Relaxed structures: In0.0625Al0.9375As0.75Sb0.25/In0.4375Al0.5625As0.875Sb0.125 on InP(001)

Each layer is strained to the substrate's lattice, and an alloy is one quasirandom cell.

Bulk In0.0625Al0.9375As0.75Sb0.25, strained in its (001) plane (15 Al, 12 As, 1 In and 4 Sb atoms), relaxed in r2SCAN+rVV10:
32
Lattice="8.3226 0 0 0 8.3226 0 0 0 11.4787" pbc="T T T"
Al 8.192 4.057 0.746
Al 4.275 4.154 0.668
Al 4.192 0.01 0.755
In 8.312 0.082 0.827
Sb 2.09 4.146 2.172
As 6.214 4.141 2.193
As 2.2 0.013 2.263
As 6.132 0.01 2.264
Al 6.213 2.083 3.587
Al 6.224 6.233 3.567
Al 2.109 2.002 3.708
Al 2.094 6.32 3.686
As 4.212 2.077 5.013
As 8.272 2.064 4.993
As 4.209 6.247 5.013
As 8.269 6.259 4.99
Al 4.272 0.016 6.372
Al 8.198 -0.001 6.392
Al 4.263 4.147 6.35
Al 8.214 4.163 6.369
Sb 2.102 4.146 7.834
As 6.213 4.147 7.842
Sb 2.089 0.023 7.86
As 6.219 0.022 7.862
Al 6.137 6.252 9.193
Al 6.216 2.08 9.275
Al 2.225 6.233 9.397
Al 2.095 2.099 9.474
As 8.262 2.15 10.7
Sb 8.282 6.171 10.703
As 4.215 2.063 10.789
As 4.242 6.262 10.802

A superlattice of the two layers (35 Al, 39 As, 13 In and 9 Sb atoms), relaxed in r2SCAN:
96
Lattice="8.3226 0 0 0 8.3226 0 0 0 34.9796" pbc="T T T"
Al 4.227 4.176 0.743
In 0 0.055 0.809
Al 8.23 4.087 0.814
Al 4.168 8.313 0.79
As 6.213 4.167 2.215
As 2.183 0.011 2.295
Sb 2.085 4.152 2.274
As 6.141 8.315 2.261
Al 6.216 2.081 3.584
Al 6.225 6.24 3.602
Al 2.089 6.337 3.741
Al 2.103 1.988 3.754
As 4.222 2.07 5.028
As 8.26 2.06 5.016
As 4.212 6.253 5.047
As 8.264 6.265 5.027
Al 4.277 0.02 6.396
Al 8.194 0.003 6.417
Al 4.265 4.144 6.368
Al 8.212 4.162 6.389
Sb 2.089 0.025 7.876
As 6.219 0.022 7.878
Sb 2.102 4.144 7.854
As 6.214 4.147 7.859
Al 6.14 6.255 9.201
Al 6.22 2.076 9.283
Al 2.226 6.236 9.414
Al 2.095 2.096 9.491
As 8.258 2.135 10.712
Sb 8.276 6.181 10.718
As 4.224 2.057 10.788
As 4.252 6.268 10.806
Al 4.295 4.15 12.126
Al 4.206 0.014 12.242
Al 8.178 4.052 12.213
In 8.304 0.081 12.346
Sb 2.096 4.144 13.578
As 2.224 0.017 13.748
As 6.214 4.132 13.679
As 6.114 0.019 13.799
Al 2.133 2.041 15.146
Al 6.196 2.105 15.124
Al 6.21 6.212 15.067
Al 2.123 6.284 15.112
As 0.008 2.085 16.417
As 8.317 6.234 16.372
As 4.162 2.201 16.529
As 4.179 6.123 16.492
In 4.135 8.321 17.943
Al 4.164 4.164 18.004
In 8.315 4.181 18.02
In 0.047 8.3 17.97
As 6.113 4.142 19.523
As 2.203 4.244 19.471
As 2.109 8.242 19.574
Sb 6.236 0.025 19.689
Al 2.224 6.215 20.946
In 2.119 2.112 21.032
Al 6.101 6.1 21.009
Al 6.204 2.232 21.096
Sb 0.007 6.121 22.381
As 8.227 2.212 22.476
As 4.162 6.223 22.512
As 4.26 2.098 22.587
Al 4.192 4.167 23.927
Al 4.212 8.315 23.916
In 8.251 0.061 23.968
Al 8.282 4.091 24.01
As 2.095 4.14 25.202
As 2.193 0.013 25.303
As 6.217 4.157 25.403
As 6.106 0.002 25.514
In 2.128 2.125 26.832
Al 6.199 2.113 26.846
In 2.118 6.193 26.8
Al 6.208 6.208 26.825
As 8.236 2.102 28.239
As 8.229 6.215 28.209
As 4.257 2.214 28.342
As 4.262 6.111 28.323
In 4.143 0.002 29.727
Al 4.205 4.161 29.828
In 0.03 8.302 29.763
In 8.266 4.177 29.859
As 2.203 4.242 31.243
As 2.108 8.245 31.348
As 6.102 4.141 31.407
Sb 6.226 0.024 31.495
Al 2.225 6.211 32.723
In 2.119 2.118 32.812
Al 6.098 6.126 32.849
Al 6.194 2.203 32.936
Sb 0.029 6.13 34.18
As 8.243 2.193 34.277
As 4.135 6.241 34.325
As 4.23 2.083 34.41
